Relaxed structures: amorphous As35Se41Te24

A learned potential made each cell by melting and quenching, and DFT then relaxed it at 0 K.

A cell of the glass, with its volume free (As34Se40Te23), relaxed in r2SCAN+rVV10:
97
Lattice="14.3004 0 0 0 14.3004 0 0 0 14.3004" pbc="T T T"
Se 8.909 11.428 0.112
Te 9.303 1.054 0.247
Se 6.869 1.822 0.266
Se 13.479 6.474 0.453
Se 3.559 2.454 0.765
As 4.666 7.327 0.824
Se 1.871 11.444 1.014
As 14.226 8.623 1.263
Se 10.606 8.441 1.495
As 4.993 4.097 1.832
Se 7.106 8.929 2.121
As 9.126 10.226 2.243
Se 12.499 11.385 2.191
Se 3.368 5.854 2.272
As 3.133 9.863 2.296
Se 9.166 13.829 2.318
Se 12.286 1.296 2.589
Te 8.893 4.842 2.588
As 0.316 12.521 2.574
As 2.346 1.592 2.686
Te 4.384 13.149 2.668
Te 0.833 3.759 2.799
As 12.447 9.049 2.954
Se 1.394 8.401 3.167
Te 11.58 5.241 3.343
As 10.543 0.532 4.035
As 5.827 0.356 4.265
As 3.403 11.263 4.323
As 13.346 2.6 4.363
Se 8.086 3.488 4.532
As 6.61 8.788 4.524
Te 4.014 2.366 4.588
Se 5.908 6.447 4.588
Se 1.104 11.799 4.729
Te 11.495 12.526 5.069
Se 8.877 8.67 5.246
Se 7.917 12.302 5.332
Se 0.319 0.826 5.446
Se 0.242 6.399 5.737
As 2.723 6.524 5.948
As 7.483 5.369 6.034
Te 11.123 5.553 6.038
As 5.708 12.814 6.074
Se 3.232 8.71 6.502
Se 11.857 8.949 6.566
Te 1.252 2.771 6.886
Te 11.232 2.898 6.936
As 8.587 10.491 6.919
As 14.21 8.379 7.017
Se 5.933 3.816 7.212
Te 11.593 13.734 7.538
As 8.137 1.236 7.729
Se 6.527 9.919 7.8
Te 2.967 11.76 7.943
Se 3.989 1.008 8.043
Se 2.543 5.402 8.156
As 6.08 14.134 8.164
Te 13.352 3.051 8.648
Se 9.288 13.636 8.692
Te 9.682 6.357 8.794
As 4.847 5.296 8.856
As 11.323 8.445 8.879
Se 13.42 7.254 9.087
As 1.68 9.889 9.264
As 2.483 13.933 9.35
Te 8.123 2.974 9.709
As 6.125 12.625 10.206
Se 3.44 8.7 10.441
As 12.743 10.904 10.523
Te 4.402 3.36 10.615
As 6.545 9.618 10.661
Se 8.841 10.431 10.805
Se 0.751 11.308 11.061
As 3.836 12.89 11.139
Te 11.875 13.315 11.087
Se 10.04 2.004 11.16
Se 6.799 7.214 11.223
Se 0.731 5.014 11.331
As 9.181 7.131 11.297
As 11.167 4.136 11.503
Se 7.477 13.91 11.677
Se 0.655 1.627 11.78
Te 13.474 7.261 12.245
Te 3.308 5.174 12.317
Se 9.222 5.108 12.582
As 3.253 9.833 12.569
Se 4.059 0.415 12.681
Te 12.061 9.841 12.915
As 9.362 9.526 12.974
As 0.312 3.539 13.209
Te 5.735 10.348 13.279
Se 12.2 3.494 13.579
As 6.116 13.95 13.702
Te 0.697 14.288 13.711
Te 12.276 13.613 13.767
Se 2.664 7.86 13.88
Se 5.726 5.33 14.075

A cell of the glass, with its volume free (As34Se40Te24), relaxed in r2SCAN+rVV10:
98
Lattice="14.4032 0 0 0 14.4032 0 0 0 14.4032" pbc="T T T"
Se 8.716 6.309 -0.001
As 8.58 2.772 0.067
Se 0.128 3.934 0.107
Se 6.329 9.078 0.49
Te 10.939 3.975 0.574
Se 9.4 11.029 0.583
Te 12.616 1.758 0.909
Se 1.308 7.149 0.963
As 7.028 11.387 0.985
Se 3.655 4.617 1.138
As 3.699 7.042 1.181
Te 2.18 10.255 1.433
Te 10.522 0.025 1.601
Se 3.562 12.502 1.642
As 7.958 7.752 1.759
As 10.112 9.098 1.788
As 1.273 4.893 1.915
Se 4.305 1.193 2.387
As 6.57 1.802 2.919
Te 12.536 6.167 3.019
As 0.481 13.383 2.959
Te 6.677 4.475 3.084
Se 0.965 1.23 3.645
Se 4.096 7.015 3.626
Se 9.118 3.714 3.753
Se 8.203 12.858 3.755
Se 12.561 13.519 3.833
Se 6.453 9.956 3.985
Te 12.722 10.343 4.032
Se 10.278 9.619 4.148
As 4.096 9.337 4.158
Te 14.184 7.909 4.348
Te 12.086 2.505 4.44
As 3.184 1.068 4.53
As 6.039 12.251 4.61
Se 3.137 3.431 5.028
Te 1.386 11.862 4.956
As 8.719 0.271 5.223
Se 6.514 1.296 5.279
As 11.874 4.932 5.396
Te 8.115 6.901 5.588
As 7.91 4.288 5.837
As 12.495 13.352 6.305
Se 14.061 4.907 6.432
Se 4.445 9.148 6.536
Se 0.464 13.333 6.798
Te 12.112 1.472 7.038
As 6.451 11.867 7.071
As 4.019 2.862 7.19
As 13.416 8.325 7.325
Se 4.539 13.281 7.534
Te 8.563 13.344 7.484
Se 4.94 5.08 7.55
Te 2.736 7.545 7.613
Te 9.673 7.016 7.903
Te 9.708 4.264 8.021
Se 0.997 9.409 8.004
Se 1.978 2.613 8.4
As 13.302 6 8.41
Se 11.913 9.809 8.46
Te 6.424 1.939 9.031
As 6.257 4.552 9.537
As 11.689 13.018 9.561
Te 1.094 5.735 9.745
Se 9.88 1.222 9.84
Se 4.071 10.614 9.871
As 4.573 12.978 9.936
Se 8.654 10.808 9.965
As 13.267 11.121 10.003
Se 12.657 3.741 10.213
Se 2.327 13.756 10.309
As 3.096 1.681 10.43
Se 7.143 7.248 10.748
Te 13.138 0.113 11.121
As 7.849 1.377 11.187
Se 4.61 4.556 11.286
Se 10.664 6.196 11.328
As 10.117 12.182 11.367
As 11.422 2.11 11.478
Se 14.357 7.197 11.499
Se 1.466 2.782 11.799
As 11.777 10.342 11.85
Se 3.671 7.855 11.996
Te 7.348 9.764 12.026
Se 8.257 3.529 12.164
As 4.579 10.049 12.152
As 12.751 5.556 12.384
As 5.656 6.457 12.429
Te 6.739 12.493 13.015
As 10.271 7.803 13.081
Te 4.732 0.898 13.325
Te 0.982 10.601 13.382
As 3.175 13.167 13.678
Se 9.201 0.546 13.868
Te 12.832 11.57 13.94
As 2.338 2.148 13.952
Se 1.157 0.025 14.062
Se 12.388 7.427 14.103

A cell of the glass, with its volume free (As36Se42Te24), relaxed in r2SCAN+rVV10:
102
Lattice="14.6995 0 0 0 14.6995 0 0 0 14.6995" pbc="T T T"
Se 13.288 11.11 0.114
Te 8.989 9.779 0.188
As 6.414 10.371 0.203
As 0.656 1.07 0.287
Te 1.578 8.566 0.274
Se 8.445 2.937 0.416
Se 11.279 5.425 0.375
Se 13.846 2.964 0.503
As 4.496 3.914 0.463
As 14.213 7.077 0.915
Se 3.415 11.662 1.009
Se 7.899 6.904 1.066
As 8.1 13.219 1.192
Te 4.369 14.021 1.462
As 9.127 0.78 1.617
As 1.005 4.084 1.64
As 13.657 14.428 1.56
Se 14.553 12.174 1.789
Se 2.044 1.936 2.059
As 10.09 6.65 2.138
Se 5.108 5.477 2.216
Te 12.992 8.78 2.493
Se 6.352 9.777 2.536
As 4.051 10.44 2.988
Te 6.897 1.56 3.164
Se 10.942 13.058 3.289
Se 9.854 4.612 3.482
As 10.435 0.681 3.735
Se 14.136 0.32 3.827
As 3.365 4.832 3.762
Te 2.705 7.364 3.802
As 12.206 4.676 3.858
As 4.941 12.353 4.296
Te 9.447 10.016 4.47
As 13.041 12.933 4.548
Se 2.685 13.229 4.608
Te 12.65 7.252 4.816
As 8.286 0.334 4.994
Te 8.666 7.494 4.976
Se 2.853 1.736 5.406
Se 1.484 10.198 5.417
Se 4.731 4.754 5.744
Te 11.826 10.016 5.835
Se 12.1 3.92 6.137
As 1.41 7.844 6.069
Se 5.128 10.728 6.094
Se 1.083 4.735 6.245
Se 8.309 2.368 6.306
As 14.256 2.877 6.64
Te 11.645 13.747 6.642
As 3.03 14.419 6.698
Se 5.475 14.388 6.789
As 3.09 3.532 6.997
As 9.495 5.584 7.544
Te 0.433 11.141 7.514
Se 3.33 7.658 7.573
Te 8.527 12.186 7.633
As 5.883 12.238 7.813
Te 7.267 6.978 8.071
Te 13.935 14.337 8.089
As 9.547 1.646 8.225
Se 11.178 6.931 8.624
As 9.965 9.03 8.667
Se 13.953 3.375 8.971
Se 11.969 10.391 9.046
Te 2.833 11.912 9.111
As 2.095 8.436 9.483
As 12.616 1.457 9.58
Te 9.461 3.886 9.583
Se 0.444 6.642 9.553
Se 7.841 0.756 9.735
Se 4.325 1.025 9.904
As 5.007 3.367 9.987
As 8.419 13.149 10.093
As 1.135 0.665 10.36
Se 10.7 13.688 10.623
Se 2.826 3.93 10.822
Te 7.545 7.249 10.8
Se 9.298 9.178 11.017
Te 5.159 12.841 11.016
As 1.313 12.97 11.037
Se 3.72 7.48 11.058
Te 11.67 11.446 11.357
Se 6.051 10.468 11.523
Se 13.823 1.002 11.631
As 2.894 1.655 11.789
Se 14.215 9.314 11.759
As 0.293 6.964 11.912
Se 6.131 3.051 12.148
Se 12.882 5.853 12.18
As 4 9.473 12.365
Se 3.163 13.175 12.621
Te 9.41 1.917 12.919
As 5.49 5.136 13.176
As 0.591 10.513 13.531
Te 8.102 5.346 13.733
As 12.298 7.33 13.986
Se 5.145 8.389 14.213
Se 9.631 12.298 14.308
Te 6.338 14.343 14.295
Te 11.306 0.569 14.383
Se 2.363 4.759 14.398

A cell of the glass, with its volume free (As34Se40Te24), relaxed in r2SCAN+rVV10:
98
Lattice="14.4414 0 0 0 14.4414 0 0 0 14.4414" pbc="T T T"
Se 7.609 4.651 0.328
Se 11.623 8.93 0.478
Te 0.089 10.626 0.655
As 8.475 13.339 0.849
As 8.808 2.606 0.851
Se 13.02 5.128 0.954
Se 10.636 14.438 1.051
Te 7.274 9.75 1.42
Se 4.763 13.409 1.45
As 1.935 1.144 1.549
As 13.148 2.876 1.832
Se 1.682 7.326 1.902
Se 5.664 7.806 1.973
As 4.373 1.612 2.056
As 2.714 12.638 2.352
Te 13.869 12.669 2.402
Te 3.939 4.325 2.583
As 12.243 7.866 2.618
As 11.461 11.563 2.665
Te 6.651 4.852 2.779
As 1.177 9.461 2.887
Se 0.922 2.813 2.957
Te 9.967 6.604 3.125
Se 3.402 10.436 3.056
Te 7.643 2.184 3.185
Te 8.047 10.444 3.936
Se 12.112 9.75 4.142
As 11.911 0.507 4.33
Te 6.51 12.894 4.284
Se 4.36 0.866 4.5
Se 10.695 12.926 4.536
Se 2.529 13.876 4.496
As 1.187 5.595 4.675
Te 13.077 4.752 4.85
Te 3.835 7.534 5.315
Se 6.63 7.228 5.382
Se 1.122 7.883 5.395
As 9.936 7.189 5.698
Se 10.435 1.676 5.77
Se 5.711 3.785 6.046
Se 13.805 0.493 6.104
Se 9.236 5.015 6.441
Te 0.274 11.323 6.499
Te 12.404 6.824 6.56
As 6.978 13.916 6.698
Se 1.749 4.49 6.754
As 6.951 5.637 7.075
As 12.404 2.279 7.268
Se 8.26 10.301 7.356
As 3.647 5.788 7.462
As 13.155 13.145 7.629
Se 5.281 12.56 7.735
Te 9.025 12.667 7.81
Te 11.664 9.881 8.065
Te 5.559 2.4 8.207
Se 5.331 8.699 8.434
As 14.313 9.551 8.384
Se 2.335 13.852 8.609
Se 2.351 7.09 9.058
As 2.669 11.491 9.069
As 11.483 0.936 9.224
Te 0.344 2.196 9.255
Se 11.779 4.411 9.338
Se 9.246 1.744 9.375
As 7.284 9.581 9.494
Se 3.964 3.847 9.63
As 0.193 13.975 9.609
Se 8.625 7.58 9.673
As 9.488 4.104 9.969
As 5.962 12.76 10.076
Se 0.636 10.918 10.304
As 4.193 7.859 10.403
Te 10.451 9.276 10.505
Se 5.356 0.597 10.651
As 12.604 2.564 10.744
Te 11.729 12.138 10.891
Te 5.496 5.635 11.075
Se 4.083 11.588 11.073
As 9.523 13.348 11.919
As 10.6 6.512 12.198
Se 12.978 6.823 12.236
Te 10.092 3.894 12.592
Se 2.04 0.08 12.689
Se 6.68 7.706 12.714
As 4.465 0.044 12.901
Te 13.185 13.123 13.035
As 13.772 4.755 13.141
Te 1.85 5.553 13.112
As 11.184 0.376 13.169
Se 4.585 2.323 13.65
Se 3.475 9.065 13.628
Se 9.016 11.717 13.611
Te 7.56 0.801 13.701
As 1.95 2.24 13.779
As 4.889 7.168 14.147
As 1.388 8.005 14.064
Se 9.756 7.688 14.178
Se 13.712 1.617 14.36

A cell of the glass, with its volume free (As36Se42Te24), relaxed in r2SCAN+rVV10:
102
Lattice="14.5235 0 0 0 14.5235 0 0 0 14.5235" pbc="T T T"
Se 9.579 5.542 0.09
Se 13.908 1.667 0.349
Se 13.39 4 0.35
Te 11.554 8.954 0.602
Te 8.896 1.674 0.657
As 0.423 13.179 0.711
As 5.495 1.153 0.755
Se 3.057 1.024 0.895
Te 2.709 4.357 0.992
Te 13.704 7.217 1.06
Te 5.363 4.861 1.507
Te 9.652 12.336 1.585
Se 13.87 11.272 1.711
Te 2.819 13.048 1.773
As 11.868 3.456 2.156
Se 5.93 8.628 2.244
As 10.59 5.635 2.277
Se 10.957 14.488 2.691
Se 2.394 10.127 2.75
Se 5.699 11.91 2.846
Se 8.775 4.293 3.146
As 5.395 6.629 3.481
As 4.651 9.947 3.776
As 7.219 0.12 3.89
Se 5.144 1.309 3.909
Te 2.09 6.887 3.928
Te 13.966 7.633 3.856
Se 13.368 4.092 3.958
As 13.875 12.104 3.993
Se 0.882 0.829 4.079
Se 12.083 10.624 4.587
As 2.397 4.323 4.743
As 7.494 5.706 4.668
Te 9.009 7.815 4.71
As 1.25 10.595 4.856
Se 8.485 11.469 4.994
As 6.369 12.612 5.033
Te 10.729 0.178 5.179
As 13.744 2.163 5.35
Se 8.379 1.26 5.633
Se 2.782 12.289 5.696
Te 3.754 1.374 6.145
Se 4.346 4.853 6.098
As 1.527 14.257 6.157
As 10.873 6.909 6.529
Se 10.647 4.49 6.602
As 11.525 11.818 6.676
Te 0.819 3.742 6.781
Se 6.157 9.185 7.044
As 8.365 10.158 7.029
Se 13.479 13.12 6.968
As 2.854 8.073 7.092
Te 0.208 8.266 7.158
As 3.219 5.731 8.04
Se 7.538 3.947 8.06
Te 8.134 12.565 8.234
Te 5.326 0.898 8.377
Te 10.717 1.523 8.427
Se 11.773 10.028 8.421
Se 9.63 7.158 8.55
As 5.079 10.589 8.695
As 9.691 4.695 8.819
Te 13.739 6.213 8.758
Te 13.389 1.625 9.011
As 13.96 10.827 9.124
Se 5.223 6.462 9.202
Se 3.09 9.289 9.183
Se 4.3 2.827 9.597
Se 2.029 12.867 9.733
As 6.302 4.464 10.07
Se 13.039 12.76 10.417
As 12.482 7.848 10.475
As 13.166 3.736 10.573
As 4.283 12.991 10.71
As 10.331 0.668 10.915
As 6.094 9.871 10.894
Te 7.795 12.021 10.927
Se 14.346 9.305 11.02
Se 7.846 6.611 11.1
Te 7.787 1.211 11.191
Se 2.937 5.613 11.603
Se 0.572 3.246 11.686
As 1.181 13.935 11.685
Te 9.918 10.323 11.807
Se 4.275 10.928 12.031
As 4.481 7.424 12.052
Se 11.278 2.536 12.207
Se 12.494 6.328 12.375
Se 3.438 14.435 12.428
As 12.787 11.652 12.512
As 13.233 0.997 12.661
Se 6.48 6.414 13.011
As 7.828 3.015 13.138
Se 0.808 11.893 13.17
As 10.475 7.36 13.298
Se 5.454 2.755 13.44
As 1.815 6.12 13.694
Se 12.007 13.641 13.678
Se 3.287 7.945 14.135
Te 8.4 10.21 14.097
Te 6.06 13.391 14.082
As 8.679 13.78 14.118

A cell of the glass, with its volume free (As34Se40Te24), relaxed in r2SCAN+rVV10:
98
Lattice="14.587 0 0 0 14.587 0 0 0 14.587" pbc="T T T"
Se 10.503 2.867 0.053
Te 7.368 7.064 0.299
Te 7.418 3.291 0.378
Te 0.893 12.054 0.449
Te 11.159 13.798 0.643
Se 3.72 7.496 1.056
Te 9.725 8.321 1.241
As 14.126 2.218 1.315
As 3.378 2.295 1.43
As 10.817 4.801 1.439
Se 6.082 13.851 1.476
Se 0.3 8.404 1.68
As 5.768 8.472 1.837
Te 3.078 11.299 1.925
Se 2.31 4.37 2.122
Te 13.306 4.516 2.264
Te 12.932 0.169 2.501
As 2.427 8.794 2.676
Te 6.523 2.944 2.928
As 7.991 13.389 2.936
Se 7.807 10.962 2.95
Se 2.1 1.042 3.091
Se 5.816 7.228 3.947
As 8.331 4.526 4.088
As 1.763 3.256 4.179
Se 4.659 0.032 4.279
Se 10.236 3.018 4.283
Te 12.65 11.183 4.603
Te 13.745 7.91 4.739
Se 7.907 7.969 4.685
Se 1.083 6.28 5.166
Se 3.883 3.518 5.339
As 7.554 10.322 5.282
Te 6.945 13.936 5.314
Te 10.79 13.096 5.387
Se 5.19 10.073 5.657
As 1.84 10.645 5.953
Se 0.153 13.986 6.009
As 3.599 1.238 6.1
Se 7.426 4.243 6.325
As 14.101 4.895 6.427
Se 12.358 1.693 6.572
As 10.827 3.592 6.581
Se 10.682 7.677 6.712
As 14.241 11.731 6.667
As 8.733 2.28 6.885
Se 2.975 12.534 7.009
As 12.982 8.267 7.282
Te 3.349 7.005 7.436
As 5.184 11.726 7.406
Se 1.008 3.438 7.631
Te 9.428 12.142 7.585
Se 5.311 1.308 7.775
Te 1.706 9.116 8.091
As 0.629 0.2 8.277
Se 13.766 6.293 8.348
As 13.683 2.19 8.512
Se 7.783 8.582 8.455
As 10.143 8.889 8.715
As 3.819 0.185 9.322
Se 8.188 2.392 9.26
Se 4.822 4.767 9.536
Se 4.849 10.398 9.478
Se 13.978 13.15 9.491
As 4.906 7.215 9.602
Se 10.766 12.982 9.655
As 9.367 5.362 9.81
As 7.223 10.536 9.804
As 10.433 1.824 9.979
Se 10.65 7.298 10.52
Se 2.754 1.936 10.675
Se 11.163 4.021 10.709
Se 5.699 14.124 10.655
As 8.809 13.477 10.984
Se 3.147 7.789 11.227
Te 14.431 10.491 11.287
As 6.166 3.99 11.393
Se 2.24 13.15 11.496
Te 13.389 0.305 11.585
Se 7.818 5.715 11.643
As 2.686 5.483 11.702
As 7.507 9.343 11.982
Se 9.852 10.003 11.989
Se 9.628 0.912 12.071
As 4.307 13.635 12.587
As 4.048 1.526 12.679
As 1.963 11.129 12.783
Se 13.338 8.989 13.102
As 9.211 12.09 13.072
Te 12.667 12.637 13.18
Te 4.652 4.93 13.415
Se 6.938 11.23 13.379
Te 0.777 5.701 13.526
Te 12.904 2.561 13.615
As 0.908 8.268 13.914
Se 2.088 1.607 14.103
Te 7.328 0.455 14.225
Te 11.228 6.691 14.236
